Relaxed structures from a DFT study of Te on Ga's site in free-standing monolayer GaTe

They can include metastable forms and reference structures, such as a clean host or a free molecule. Learned potentials proposed many of the starting structures, and made any amorphous part.

A slab (Ga71Te73, charge -2, net moment 1 μB), relaxed in r2SCAN+rVV10:
144
Lattice="24.3866 0 0 -12.1933 21.1194 0 0 0 21" pbc="T T F"
Te 10.012 19.831 7.516
Te 0.018 2.49 7.583
Te -10.08 19.882 7.672
Te 18.309 5.846 7.845
Te -4.054 9.386 7.841
Te 4.055 9.373 7.85
Te 12.196 9.369 7.842
Te -6.092 12.911 7.836
Te 6.092 12.892 7.834
Te 10.168 12.895 7.829
Te 14.229 12.897 7.83
Te 4.061 16.421 7.84
Te 8.097 2.34 7.879
Te 12.19 2.339 7.869
Te 16.286 2.341 7.851
Te -2.02 5.845 7.946
Te 6.081 5.835 7.872
Te 10.155 5.85 7.861
Te 14.232 5.853 7.85
Te 0.005 9.374 7.874
Te 8.123 9.366 7.858
Te 16.269 9.372 7.85
Te -2.035 12.906 7.864
Te 2.031 12.899 7.858
Te -8.155 16.438 7.935
Te -4.081 16.437 7.87
Te -0.008 16.43 7.861
Te 8.132 16.405 7.862
Te 12.221 16.44 7.925
Te -2.053 19.945 7.862
Te 2.03 19.945 7.85
Te 6.102 19.953 7.872
Te 20.412 2.338 7.991
Te 2.026 5.818 7.993
Te -6.15 19.967 7.966
Te 3.993 2.321 8.056
Ga 12.108 21.1 8.532
Ga 10.142 3.502 9.122
Ga 14.247 3.503 9.108
Ga 18.321 3.508 9.137
Ga -4.065 7.043 9.128
Ga 8.111 7.014 9.118
Ga 12.196 7.024 9.103
Ga 16.281 7.017 9.101
Ga -6.082 10.564 9.095
Ga -2.029 10.551 9.119
Ga 2.033 10.55 9.122
Ga 6.084 10.551 9.102
Ga 10.163 10.554 9.095
Ga 14.231 10.556 9.093
Ga -4.072 14.085 9.115
Ga 0 14.08 9.111
Ga 4.069 14.077 9.1
Ga 8.131 14.057 9.097
Ga 12.199 14.064 9.109
Ga 16.257 14.06 9.117
Ga -2.045 17.601 9.124
Ga 2.036 17.599 9.106
Ga 6.098 17.597 9.102
Ga 10.158 17.667 9.088
Ga 8.237 21.044 9.121
Ga -0.008 21.103 9.114
Ga 4.07 21.116 9.117
Ga 8.119 0.001 9.156
Ga -1.867 3.451 9.237
Ga 6.078 3.508 9.186
Ga -0.006 7.046 9.188
Ga 4.074 7.038 9.151
Ga -6.106 17.599 9.173
Ga -10.17 17.694 9.212
Ga 1.881 3.434 9.28
Ga -8.259 21.057 9.263
Te 24.07 0.463 10.977
Ga 14.252 3.503 11.536
Ga 8.114 7.017 11.546
Ga 12.198 7.026 11.527
Ga 16.283 7.016 11.529
Ga -4.053 7.065 11.547
Ga -6.082 10.57 11.522
Ga -2.029 10.558 11.548
Ga 6.094 10.57 11.529
Ga 10.165 10.559 11.522
Ga 14.231 10.558 11.52
Ga -8.113 14.068 11.536
Ga -4.07 14.085 11.543
Ga 0.004 14.083 11.536
Ga 4.074 14.082 11.527
Ga 8.135 14.073 11.519
Ga 12.205 14.077 11.53
Ga 2.043 17.6 11.534
Ga 6.105 17.602 11.528
Ga 10.169 17.7 11.536
Ga 0.005 21.101 11.54
Ga 4.082 21.11 11.539
Ga 6.061 3.499 11.606
Ga 10.144 3.502 11.55
Ga 18.34 3.503 11.558
Ga -0.011 7.042 11.613
Ga 4.074 7.072 11.568
Ga 2.035 10.559 11.551
Ga -6.112 17.602 11.597
Ga -2.039 17.6 11.552
Ga 8.276 21.021 11.564
Ga -4.065 21.104 11.576
Ga -1.794 3.407 11.696
Ga -10.15 17.779 11.666
Ga -8.32 20.999 11.714
Ga 1.831 3.451 11.754
Te 20.381 2.296 12.738
Te 8.146 16.414 12.741
Te 12.182 16.424 12.736
Te 4.022 2.321 12.814
Te 8.133 2.339 12.835
Te 12.204 2.339 12.782
Te 16.278 2.339 12.801
Te -2.079 5.908 12.809
Te 2.075 5.925 12.817
Te 6.099 5.872 12.834
Te 10.168 5.861 12.79
Te 14.234 5.859 12.78
Te 18.302 5.863 12.804
Te -4.076 9.413 12.802
Te 0.003 9.419 12.826
Te 4.084 9.425 12.815
Te 8.132 9.383 12.772
Te 12.198 9.376 12.773
Te 16.267 9.377 12.763
Te -6.09 12.892 12.798
Te -2.029 12.914 12.788
Te 2.041 12.917 12.787
Te 6.106 12.91 12.784
Te 10.165 12.895 12.782
Te 14.232 12.888 12.789
Te -8.141 16.377 12.787
Te -4.055 16.416 12.818
Te 0.009 16.428 12.789
Te 4.072 16.422 12.785
Te -2.011 19.94 12.815
Te 2.04 19.942 12.793
Te 6.104 19.942 12.767
Te -6.08 19.955 12.817
Te 10.099 19.843 13.013
Te -9.995 19.797 13.255
Te 0.005 2.808 13.484

A slab (Ga71Te73, charge -2, net moment 1 μB), relaxed in HSE06:
144
Lattice="24.5458 0 0 -12.2729 21.2573 0 0 0 21" pbc="T T F"
Te 10.078 19.965 7.512
Te 0.014 2.506 7.582
Te -10.165 20.024 7.69
Te 12.269 2.359 7.832
Te 16.392 2.361 7.823
Te 6.119 5.877 7.842
Te 10.219 5.891 7.825
Te 14.324 5.894 7.815
Te 18.429 5.887 7.818
Te 0.002 9.438 7.84
Te 4.079 9.437 7.813
Te 8.174 9.43 7.819
Te 12.274 9.434 7.806
Te 16.373 9.436 7.812
Te -4.083 9.452 7.805
Te -6.134 12.999 7.801
Te -2.05 12.995 7.825
Te 2.041 12.988 7.818
Te 6.129 12.979 7.795
Te 10.232 12.982 7.795
Te 14.321 12.985 7.8
Te -4.111 16.55 7.839
Te -0.01 16.542 7.822
Te 4.087 16.534 7.805
Te 8.181 16.515 7.822
Te -2.068 20.081 7.829
Te 2.042 20.081 7.815
Te 6.145 20.089 7.844
Te 8.147 2.359 7.852
Te -2.034 5.884 7.915
Te 12.3 16.548 7.883
Te -8.208 16.552 7.894
Te -6.195 20.101 7.929
Te 4.016 2.342 8.019
Te 20.545 2.36 7.955
Te 2.035 5.856 7.96
Ga 12.168 21.248 8.545
Ga 8.166 0.002 9.116
Ga 16.368 -0.002 9.077
Ga 6.11 3.534 9.149
Ga 10.208 3.529 9.081
Ga 14.338 3.531 9.067
Ga 18.444 3.533 9.102
Ga -4.088 7.094 9.089
Ga 4.094 7.088 9.109
Ga 8.163 7.065 9.075
Ga 12.274 7.073 9.06
Ga 16.385 7.068 9.06
Ga -6.124 10.636 9.051
Ga -2.044 10.626 9.075
Ga 2.044 10.624 9.077
Ga 6.122 10.622 9.055
Ga 10.227 10.624 9.051
Ga 14.323 10.627 9.05
Ga -4.1 14.181 9.071
Ga -0.002 14.177 9.065
Ga 4.093 14.173 9.054
Ga 8.18 14.152 9.052
Ga 12.276 14.162 9.068
Ga 16.363 14.162 9.075
Ga -6.151 17.72 9.134
Ga -2.059 17.721 9.081
Ga 2.047 17.718 9.062
Ga 6.138 17.717 9.063
Ga 10.222 17.767 9.053
Ga -0.009 21.247 9.071
Ga 8.286 21.198 9.097
Ga -1.891 3.479 9.216
Ga -0.008 7.092 9.151
Ga -10.238 17.792 9.18
Ga -8.299 21.21 9.233
Ga 1.9 3.463 9.254
Te 24.145 0.517 10.987
Ga 10.211 3.53 11.535
Ga 14.342 3.53 11.521
Ga 18.464 3.527 11.549
Ga -4.078 7.121 11.534
Ga 8.166 7.069 11.529
Ga 12.276 7.076 11.511
Ga 16.387 7.068 11.513
Ga -6.125 10.643 11.503
Ga -2.044 10.634 11.53
Ga 2.046 10.635 11.532
Ga 6.133 10.642 11.508
Ga 10.229 10.63 11.503
Ga 14.323 10.629 11.503
Ga -8.165 14.166 11.52
Ga -4.096 14.181 11.525
Ga 0.002 14.18 11.517
Ga 4.097 14.178 11.507
Ga 8.182 14.167 11.5
Ga 12.281 14.175 11.516
Ga -2.052 17.718 11.535
Ga 2.054 17.719 11.516
Ga 6.144 17.722 11.514
Ga 10.23 17.802 11.525
Ga 0.004 21.245 11.523
Ga 4.107 21.249 11.526
Ga 6.095 3.526 11.596
Ga -0.014 7.094 11.602
Ga 4.096 7.126 11.552
Ga -6.154 17.721 11.585
Ga -4.093 21.242 11.563
Ga 8.326 21.172 11.563
Ga -1.819 3.443 11.7
Ga -10.212 17.872 11.657
Ga -8.351 21.148 11.708
Ga 1.849 3.486 11.754
Te 20.507 2.318 12.744
Te 8.183 9.45 12.749
Te 12.276 9.441 12.748
Te 16.371 9.443 12.741
Te 8.191 16.516 12.723
Te 12.257 16.529 12.729
Te 4.052 2.344 12.813
Te 8.186 2.358 12.81
Te 12.282 2.358 12.761
Te 16.381 2.357 12.777
Te 6.138 5.919 12.809
Te 10.233 5.904 12.767
Te 14.325 5.901 12.757
Te 18.42 5.908 12.779
Te -2.098 5.969 12.799
Te 2.091 5.98 12.801
Te -4.107 9.486 12.779
Te 0.002 9.491 12.801
Te 4.11 9.495 12.789
Te -6.13 12.979 12.771
Te -2.043 13.005 12.764
Te 2.052 13.008 12.761
Te 6.141 12.996 12.757
Te 10.228 12.981 12.754
Te 14.323 12.976 12.761
Te -8.186 16.48 12.779
Te -4.08 16.526 12.792
Te 0.008 16.539 12.765
Te 4.095 16.532 12.759
Te -6.11 20.084 12.809
Te -2.022 20.074 12.791
Te 2.05 20.075 12.77
Te 6.136 20.073 12.751
Te 10.141 19.954 12.998
Te -10.048 19.92 13.212
Te 0.003 2.901 13.488

A slab (Ga71Te73, charge +2, net moment 1 μB), relaxed in HSE06:
144
Lattice="24.5458 0 0 -12.2729 21.2573 0 0 0 21" pbc="T T F"
Te 8.175 2.347 8.013
Te 12.273 2.343 8.008
Te 16.372 2.347 8.014
Te 4.092 2.365 7.994
Te 20.454 2.366 7.994
Te 6.124 5.901 8.022
Te 18.422 5.901 8.021
Te -2.057 5.993 7.976
Te 2.058 5.993 7.977
Te 8.162 9.441 8.039
Te 16.384 9.441 8.039
Te -4.088 9.47 8.001
Te 0 9.479 8.023
Te 4.089 9.47 8.002
Te -6.117 12.981 8.003
Te -2.043 13.004 8.01
Te 2.043 13.003 8.01
Te 6.118 12.981 8.003
Te 10.214 12.992 8.041
Te 14.331 12.992 8.041
Te -8.127 16.478 7.957
Te -4.085 16.537 8.022
Te 0 16.537 8.017
Te 4.085 16.537 8.022
Te 8.127 16.478 7.958
Te 12.274 16.515 8.003
Te -6.134 20.064 7.998
Te -2.047 20.074 8.011
Te 2.046 20.074 8.011
Te 6.133 20.064 7.998
Te 10.215 5.879 8.054
Te 14.331 5.879 8.054
Te 12.273 9.439 8.102
Te 0.001 2.43 8.215
Te -10.276 20.049 8.241
Te 10.274 20.049 8.243
Ga 4.135 0.001 9.28
Ga 20.408 0.001 9.28
Ga 6.144 3.534 9.271
Ga 10.228 3.495 9.273
Ga 14.319 3.495 9.273
Ga 18.403 3.534 9.271
Ga 2.184 3.704 9.267
Ga 22.364 3.704 9.267
Ga 12.273 7.045 9.259
Ga -4.106 7.134 9.272
Ga 0 7.13 9.272
Ga 4.106 7.134 9.272
Ga 8.164 7.076 9.271
Ga 16.383 7.076 9.271
Ga -6.111 10.644 9.275
Ga 6.111 10.645 9.275
Ga 10.195 10.636 9.263
Ga 14.351 10.636 9.264
Ga -2.051 10.656 9.274
Ga 2.051 10.656 9.274
Ga -8.138 14.16 9.272
Ga -4.083 14.176 9.273
Ga 0 14.181 9.273
Ga 4.083 14.176 9.273
Ga 8.138 14.159 9.272
Ga 12.273 14.171 9.271
Ga -10.146 17.57 9.266
Ga 10.147 17.568 9.265
Ga -6.136 17.703 9.27
Ga -2.039 17.717 9.274
Ga 2.039 17.717 9.274
Ga 6.136 17.703 9.27
Ga -4.091 21.238 9.272
Ga 0 21.24 9.273
Ga 4.09 21.238 9.272
Ga 0.004 1.35 10.5
Te 12.27 20.031 10.497
Ga 4.134 0 11.721
Ga 20.409 0 11.72
Ga 6.144 3.534 11.729
Ga 10.228 3.495 11.727
Ga 14.319 3.495 11.727
Ga 18.403 3.534 11.729
Ga 2.183 3.704 11.734
Ga 22.364 3.704 11.734
Ga 12.273 7.045 11.742
Ga -4.106 7.134 11.729
Ga 0 7.13 11.728
Ga 4.106 7.134 11.729
Ga 8.164 7.076 11.73
Ga 16.383 7.076 11.73
Ga -6.111 10.644 11.726
Ga 6.111 10.645 11.726
Ga 10.195 10.636 11.737
Ga 14.351 10.636 11.737
Ga -2.051 10.656 11.727
Ga 2.051 10.656 11.727
Ga -8.138 14.16 11.729
Ga -4.083 14.176 11.727
Ga 0 14.181 11.727
Ga 4.083 14.176 11.727
Ga 8.138 14.159 11.728
Ga 12.273 14.171 11.729
Ga -10.146 17.571 11.734
Ga 10.147 17.569 11.734
Ga -6.136 17.703 11.73
Ga -2.039 17.717 11.726
Ga 2.039 17.717 11.726
Ga 6.136 17.703 11.73
Ga -4.091 21.238 11.728
Ga 0 21.24 11.727
Ga 4.09 21.238 11.728
Te 0.001 2.429 12.785
Te 10.275 20.049 12.755
Te -10.277 20.05 12.758
Te 10.215 5.879 12.947
Te 14.331 5.879 12.947
Te 12.273 9.439 12.898
Te 8.175 2.347 12.987
Te 12.273 2.343 12.993
Te 16.372 2.347 12.987
Te 4.092 2.365 13.006
Te 20.455 2.365 13.006
Te 6.124 5.901 12.979
Te 18.422 5.901 12.979
Te -2.057 5.992 13.024
Te 2.057 5.993 13.024
Te 8.162 9.441 12.961
Te 16.384 9.441 12.961
Te -4.088 9.47 13
Te 0 9.479 12.978
Te 4.089 9.47 12.999
Te -6.118 12.981 12.997
Te -2.043 13.004 12.99
Te 2.043 13.004 12.99
Te 6.118 12.981 12.997
Te 10.215 12.992 12.96
Te 14.331 12.992 12.96
Te -8.127 16.479 13.043
Te -4.086 16.537 12.978
Te 0 16.537 12.983
Te 4.086 16.537 12.978
Te 8.127 16.478 13.042
Te 12.274 16.515 12.996
Te -6.135 20.064 13.001
Te -2.047 20.074 12.989
Te 2.045 20.074 12.989
Te 6.133 20.064 13.002

A slab (Ga71Te73, charge +2, net moment 1 μB), relaxed in HSE06:
144
Lattice="24.5458 0 0 -12.2729 21.2573 0 0 0 21" pbc="T T F"
Te 20.398 2.393 7.799
Te 12.249 2.363 7.924
Te 16.323 2.37 7.885
Te -0.011 2.491 7.851
Te 2.057 5.924 7.902
Te 10.216 5.906 7.941
Te 14.294 5.917 7.914
Te 18.38 5.934 7.885
Te -2.066 5.963 7.855
Te 4.096 9.446 7.941
Te 8.181 9.447 7.949
Te -4.104 9.473 7.909
Te 0.002 9.461 7.912
Te 12.264 9.453 7.941
Te 16.349 9.465 7.925
Te -6.14 13.003 7.942
Te -2.049 12.997 7.932
Te 2.045 12.987 7.927
Te 6.138 12.98 7.939
Te -0.01 16.529 7.931
Te 4.078 16.52 7.911
Te 8.17 16.508 7.905
Te 10.103 20.016 7.853
Te -2.062 20.07 7.941
Te 2.013 20.071 7.907
Te 6.071 20.061 7.851
Te 4.124 2.33 7.953
Te 8.179 2.357 7.955
Te 6.139 5.899 7.953
Te 10.233 12.989 7.952
Te 14.318 12.993 7.955
Te -8.183 16.545 8.001
Te -4.098 16.535 7.961
Te 12.316 16.521 7.956
Te -10.196 20.054 8.043
Te -6.149 20.066 7.999
Ga 24.442 0.055 8.716
Ga 16.319 0.01 9.139
Ga 20.341 0.052 9.052
Ga 2.108 3.579 9.131
Ga 18.356 3.572 9.116
Ga 22.399 3.608 9.054
Ga -0.008 7.103 9.144
Ga 20.422 7.114 9.142
Ga 10.225 17.639 9.135
Ga 6.117 17.709 9.142
Ga 8.198 0.005 9.219
Ga 12.257 0.005 9.182
Ga 6.163 3.553 9.22
Ga 10.226 3.551 9.201
Ga 14.288 3.558 9.166
Ga 4.103 7.094 9.195
Ga 8.188 7.09 9.208
Ga 12.26 7.091 9.193
Ga 16.333 7.101 9.167
Ga -2.051 10.634 9.175
Ga 2.047 10.632 9.185
Ga 6.14 10.623 9.205
Ga 10.226 10.62 9.208
Ga 14.308 10.623 9.202
Ga 18.395 10.635 9.184
Ga 8.178 14.15 9.194
Ga 12.276 14.142 9.22
Ga -4.089 14.166 9.205
Ga 0.001 14.168 9.188
Ga 4.087 14.164 9.184
Ga 16.366 14.15 9.22
Ga -2.042 17.712 9.204
Ga 2.035 17.713 9.172
Ga 4.142 0.023 9.287
Ga -6.118 17.7 9.25
Ga 14.323 17.657 9.293
Ga 20.289 0.09 11.495
Ga 22.343 3.631 11.498
Te 12.254 21.255 11.537
Ga 12.281 0.006 11.636
Ga 16.326 0.02 11.595
Ga 2.165 3.59 11.578
Ga 14.294 3.558 11.62
Ga 18.349 3.577 11.573
Ga -0.007 7.097 11.596
Ga 12.263 7.089 11.647
Ga 16.336 7.097 11.62
Ga 20.419 7.102 11.598
Ga -2.046 10.623 11.628
Ga 2.049 10.627 11.638
Ga 18.407 10.612 11.638
Ga 0.009 14.164 11.642
Ga 4.092 14.165 11.637
Ga 10.244 17.582 11.582
Ga 2.048 17.714 11.626
Ga 6.122 17.712 11.594
Ga 8.243 0.005 11.671
Ga 6.166 3.548 11.676
Ga 10.233 3.552 11.655
Ga 4.109 7.087 11.651
Ga 8.189 7.09 11.662
Ga 6.141 10.622 11.659
Ga 10.227 10.619 11.662
Ga 14.31 10.616 11.656
Ga 8.185 14.147 11.65
Ga 12.282 14.142 11.676
Ga 16.389 14.111 11.672
Ga -4.076 14.152 11.659
Ga -10.152 17.634 11.748
Ga -6.092 17.686 11.702
Ga -2.023 17.708 11.658
Ga -8.078 21.234 11.742
Te 20.415 2.382 12.829
Te -0.074 2.477 12.767
Te 6.129 20.084 12.849
Te 10.072 20.077 12.767
Te 4.089 2.366 12.942
Te 8.197 2.362 12.93
Te 12.279 2.362 12.898
Te 16.355 2.37 12.857
Te -2.055 5.899 12.85
Te 2.013 5.889 12.888
Te 6.135 5.906 12.923
Te 10.228 5.906 12.917
Te 14.313 5.905 12.892
Te 18.394 5.907 12.86
Te -4.086 9.429 12.885
Te -0.002 9.429 12.881
Te 4.082 9.439 12.908
Te 8.18 9.448 12.922
Te 12.27 9.442 12.917
Te 16.363 9.44 12.899
Te -6.11 12.954 12.922
Te -2.028 12.97 12.902
Te 2.053 12.984 12.9
Te 6.135 12.995 12.909
Te 10.224 12.99 12.924
Te 14.323 12.974 12.932
Te -4.05 16.508 12.935
Te 0.024 16.525 12.901
Te 4.105 16.541 12.879
Te 12.268 16.533 12.944
Te 8.175 16.561 12.885
Te -2.005 20.068 12.921
Te 2.059 20.077 12.882
Te -8.116 16.457 12.969
Te -6.043 20.055 12.967
Te -9.848 19.86 13.201

A slab (Ga71Te73, charge +1, net moment 2 μB), relaxed in HSE06:
144
Lattice="24.5458 0 0 -12.2729 21.2573 0 0 0 21" pbc="T T F"
Te 10.084 19.995 7.801
Te -0.006 2.436 7.926
Te 12.259 2.364 7.946
Te 16.35 2.371 7.926
Te 20.452 2.409 7.91
Te 14.31 5.909 7.938
Te 18.4 5.921 7.93
Te 12.272 9.444 7.944
Te -4.09 9.454 7.938
Te 16.36 9.453 7.942
Te -6.133 12.993 7.945
Te -2.048 12.99 7.95
Te 2.039 12.981 7.942
Te 6.128 12.969 7.932
Te 10.234 12.982 7.94
Te 14.322 12.986 7.947
Te -0.011 16.531 7.942
Te 4.074 16.521 7.919
Te 8.157 16.492 7.892
Te -10.171 20.045 7.94
Te 2.02 20.077 7.928
Te 6.08 20.068 7.876
Te 4.085 2.354 8.033
Te 8.171 2.363 7.973
Te -2.045 5.913 7.969
Te 2.043 5.886 7.997
Te 6.133 5.894 7.972
Te 10.221 5.902 7.954
Te 0.001 9.441 7.957
Te 4.085 9.433 7.953
Te 8.18 9.439 7.951
Te -8.181 16.538 7.997
Te -4.097 16.537 7.964
Te 12.315 16.526 7.952
Te -6.154 20.08 8.013
Te -2.06 20.076 7.953
Ga 12.172 21.214 8.756
Ga 20.374 0.031 9.085
Ga 10.211 17.647 9.12
Ga 6.122 17.705 9.145
Ga 8.193 0.008 9.231
Ga 12.26 0.004 9.199
Ga 16.332 0.007 9.168
Ga 10.225 3.547 9.215
Ga 14.305 3.551 9.192
Ga 18.383 3.565 9.179
Ga 22.474 3.565 9.229
Ga -0.001 7.095 9.23
Ga 4.101 7.087 9.228
Ga 8.184 7.083 9.216
Ga 12.268 7.085 9.202
Ga 16.351 7.092 9.193
Ga 20.436 7.102 9.197
Ga -6.138 10.629 9.196
Ga -2.047 10.629 9.204
Ga 2.046 10.625 9.207
Ga 6.133 10.614 9.202
Ga 10.229 10.618 9.2
Ga 14.315 10.622 9.201
Ga 8.172 14.14 9.179
Ga 12.278 14.149 9.203
Ga 16.369 14.149 9.212
Ga -4.09 14.168 9.209
Ga -0.001 14.17 9.199
Ga 4.087 14.161 9.185
Ga -6.125 17.706 9.246
Ga -2.045 17.715 9.21
Ga 2.036 17.714 9.182
Ga 4.1 0.008 9.293
Ga 2.056 3.547 9.282
Ga 6.153 3.552 9.252
Ga -10.22 17.705 9.265
Te 12.27 21.068 11.442
Ga 20.331 0.074 11.529
Ga 16.342 0.014 11.623
Ga 14.311 3.551 11.645
Ga 18.389 3.568 11.633
Ga 16.352 7.091 11.646
Ga 20.434 7.112 11.648
Ga -6.134 10.622 11.649
Ga 8.179 14.14 11.633
Ga 4.094 14.168 11.637
Ga 10.211 17.597 11.567
Ga 2.046 17.716 11.635
Ga 6.126 17.706 11.597
Ga 8.23 0.008 11.682
Ga 12.282 0.005 11.652
Ga 10.231 3.549 11.668
Ga -2.04 3.588 11.686
Ga 2.041 3.578 11.74
Ga 6.151 3.551 11.705
Ga 0 7.105 11.681
Ga 4.111 7.107 11.679
Ga 8.188 7.087 11.67
Ga 12.271 7.085 11.655
Ga -2.045 10.632 11.657
Ga 2.051 10.634 11.66
Ga 6.141 10.626 11.655
Ga 10.231 10.621 11.654
Ga 14.314 10.621 11.654
Ga 16.385 14.124 11.662
Ga -4.083 14.163 11.662
Ga 0.006 14.172 11.651
Ga 12.282 14.156 11.657
Ga -10.162 17.69 11.727
Ga -6.108 17.697 11.696
Ga -2.031 17.714 11.663
Ga -8.122 21.242 11.752
Te 10.1 20.032 12.753
Te 8.199 2.364 12.944
Te 12.281 2.362 12.91
Te 16.364 2.363 12.888
Te 20.442 2.361 12.875
Te -2.073 5.945 12.919
Te 6.145 5.918 12.942
Te 10.233 5.908 12.921
Te 14.318 5.905 12.906
Te 18.4 5.912 12.901
Te 2.059 5.95 12.945
Te 12.273 9.445 12.912
Te 16.364 9.448 12.904
Te -4.094 9.456 12.913
Te 0.002 9.464 12.923
Te 4.098 9.466 12.924
Te 8.185 9.454 12.914
Te -6.119 12.968 12.92
Te -2.035 12.99 12.912
Te 2.055 12.999 12.906
Te 6.137 12.993 12.901
Te 10.227 12.991 12.904
Te 14.319 12.982 12.917
Te -8.137 16.466 12.941
Te -4.062 16.519 12.932
Te 0.018 16.533 12.906
Te 4.102 16.54 12.879
Te 8.165 16.526 12.872
Te 12.261 16.545 12.899
Te -2.011 20.071 12.927
Te 2.059 20.075 12.895
Te 6.138 20.071 12.86
Te 4.095 2.368 12.962
Te -6.064 20.064 12.956
Te -0.021 2.609 13.113
Te -9.916 19.899 13.199

A slab (Ga71Te73, charge +1), relaxed in HSE06:
144
Lattice="24.5458 0 0 -12.2729 21.2573 0 0 0 21" pbc="T T F"
Te 20.398 2.395 7.617
Te -0.008 2.505 7.628
Te 10.099 20.012 7.628
Te 16.318 2.37 7.708
Te 2.067 5.916 7.742
Te 14.293 5.919 7.747
Te 18.379 5.94 7.708
Te -2.066 5.977 7.67
Te -4.105 9.484 7.74
Te 0.007 9.466 7.745
Te 4.079 16.519 7.745
Te 8.183 16.509 7.742
Te 2.007 20.07 7.739
Te 6.064 20.058 7.67
Te 8.168 2.352 7.807
Te 12.242 2.362 7.762
Te 6.137 5.882 7.802
Te 10.215 5.904 7.783
Te 4.103 9.443 7.781
Te 8.186 9.446 7.792
Te 12.268 9.459 7.783
Te 16.349 9.474 7.762
Te -6.143 13.021 7.787
Te -2.052 13.006 7.777
Te 2.048 12.989 7.765
Te 6.147 12.983 7.781
Te 10.247 13.001 7.802
Te 14.32 13.007 7.807
Te -4.118 16.549 7.834
Te -0.017 16.532 7.777
Te -2.075 20.067 7.787
Te 4.117 2.276 7.881
Te -8.215 16.585 7.946
Te 12.36 16.554 7.881
Te -10.233 20.08 7.93
Te -6.197 20.079 7.946
Ga 24.383 0.094 8.597
Ga 20.36 0.035 8.851
Ga 18.361 3.571 8.93
Ga 22.422 3.608 8.851
Ga 12.249 0 9.017
Ga 16.321 0.009 8.961
Ga 10.216 3.545 9.043
Ga 2.084 3.565 8.978
Ga 14.287 3.556 8.994
Ga -0.002 7.099 8.967
Ga 4.105 7.088 9.037
Ga 8.183 7.083 9.048
Ga 12.259 7.094 9.028
Ga 16.336 7.106 8.994
Ga 20.426 7.118 8.961
Ga -6.149 10.649 9.017
Ga -2.049 10.638 9.005
Ga 2.052 10.631 9.019
Ga 6.144 10.624 9.042
Ga 10.23 10.629 9.048
Ga 14.311 10.638 9.043
Ga 0.003 14.17 9.028
Ga 4.092 14.164 9.019
Ga 8.187 14.158 9.037
Ga 2.036 17.713 9.005
Ga 6.124 17.709 8.967
Ga 10.228 17.67 8.978
Ga 8.193 0.006 9.091
Ga 6.153 3.538 9.089
Ga -4.094 14.175 9.06
Ga 12.286 14.159 9.089
Ga 16.364 14.159 9.091
Ga -2.05 17.715 9.06
Ga -6.123 17.707 9.173
Ga -10.226 17.736 9.298
Ga -8.2 21.245 9.298
Ga 20.323 0.074 11.295
Ga 22.37 3.62 11.295
Te -12.255 21.247 11.312
Ga 16.343 0.017 11.416
Ga 2.151 3.57 11.427
Ga 14.297 3.556 11.446
Ga 18.357 3.573 11.385
Ga 0 7.09 11.419
Ga 16.342 7.098 11.446
Ga 20.43 7.096 11.416
Ga 10.256 17.61 11.427
Ga 6.133 17.712 11.419
Ga 12.292 0 11.47
Ga 6.154 3.526 11.543
Ga 10.225 3.546 11.497
Ga 4.11 7.079 11.493
Ga 8.185 7.084 11.502
Ga 12.265 7.09 11.481
Ga -6.127 10.612 11.47
Ga -2.039 10.62 11.458
Ga 2.055 10.624 11.471
Ga 6.145 10.624 11.496
Ga 10.23 10.627 11.502
Ga 14.314 10.629 11.496
Ga -8.135 14.118 11.537
Ga -4.072 14.154 11.514
Ga 0.017 14.162 11.48
Ga 4.1 14.165 11.471
Ga 8.197 14.158 11.493
Ga 12.296 14.165 11.542
Ga -2.021 17.707 11.514
Ga 2.056 17.713 11.458
Ga -4.021 21.244 11.538
Ga -6.098 17.692 11.623
Ga -10.12 17.792 11.776
Ga -8.195 21.125 11.776
Te 20.425 2.379 12.617
Te -0.089 2.457 12.577
Te 10.101 20.106 12.576
Te 12.285 2.361 12.726
Te 16.363 2.37 12.674
Te -2.053 5.889 12.658
Te 2.013 5.891 12.715
Te 10.233 5.907 12.749
Te 14.32 5.904 12.715
Te 18.401 5.902 12.674
Te -4.077 9.418 12.708
Te 0.003 9.423 12.705
Te 4.087 9.44 12.741
Te 12.274 9.442 12.749
Te 16.37 9.437 12.726
Te -2.015 12.962 12.737
Te 2.062 12.981 12.732
Te 6.141 12.998 12.741
Te 0.04 16.522 12.737
Te 4.114 16.543 12.705
Te 8.178 16.569 12.715
Te 2.079 20.079 12.708
Te 6.147 20.091 12.658
Te 4.077 2.373 12.801
Te 8.207 2.36 12.784
Te 6.138 5.906 12.767
Te 8.184 9.447 12.754
Te -6.091 12.93 12.772
Te 10.227 12.989 12.767
Te 14.333 12.97 12.784
Te -8.106 16.414 12.848
Te -4.026 16.496 12.804
Te 12.257 16.54 12.8
Te -5.995 20.071 12.848
Te -1.97 20.068 12.772
Te -9.785 19.821 13.383
